Relaxed point defects in Cs2SiSe3 (C2/m)

Each is one defect in a periodic cell, named by the atoms that it adds and removes. Nearby atoms may have rearranged, and its site needn't be the most stable one. Unless it was free, the lattice is the bulk crystal's, which may come from another functional.

As in place of one Se atom (AsCs16Se23Si8, charge +1), loosely relaxed in r2SCAN+rVV10:
48
Lattice="-5.7262 -7.3618 8.401 5.7262 -7.3618 -8.401 8.2518 -7.3618 8.4858" pbc="T T T"
Cs 4.94 -7.248 -5.371
Cs 8.001 -11.099 -2.973
Se 4.299 -7.376 -1.889
Cs 4.033 -11.05 -1.474
Si 6.473 -7.389 -1.448
Se 0.145 -9.124 -0.036
Se 0.014 -1.95 0.01
Se 6.991 -13.041 0.055
Se 6.982 -9.115 0.079
Si 7.619 -14.764 1.547
Si 0.172 -10.98 1.467
Cs 3.145 -7.458 1.536
Si 0.584 -3.681 1.515
Cs 3.303 -15.056 1.599
Se 2.278 -11.664 1.682
Cs 9.826 -11.021 1.693
Se 9.809 -14.709 1.908
Se 2.77 -3.843 1.914
Cs 5.844 -11.114 3.064
Cs -0.962 -7.184 3.057
Se -1.041 -10.769 3.283
Se 6.212 -7.399 3.35
Se -0.688 -3.564 3.325
Se 6.346 -14.779 3.372
Se 9.254 -18.163 5.058
Se 1.965 -7.392 5.132
Se 2.108 -14.795 5.201
Se 8.904 -10.932 5.175
Cs 2.043 -11.107 5.299
Cs 9.285 -14.516 5.407
Se 5.451 -11.144 6.572
Se -1.5 -7.383 6.564
Si 8.135 -18.183 6.912
Cs -1.955 -11.055 6.884
Cs 5.003 -7.649 6.883
Si 0.684 -7.403 6.948
Se 5.931 -18.85 6.974
Cs 5.19 -14.747 6.997
Si 7.637 -11.026 6.988
As 7.792 -19.988 8.331
Se 1.298 -9.124 8.444
Se 1.275 -13.014 8.45
Se 8.228 -12.743 8.486
Si 1.813 -14.731 9.969
Cs 4.488 -11.032 9.952
Se 3.991 -14.713 10.384
Cs 0.412 -11.108 11.512
Cs 3.421 -14.647 13.87
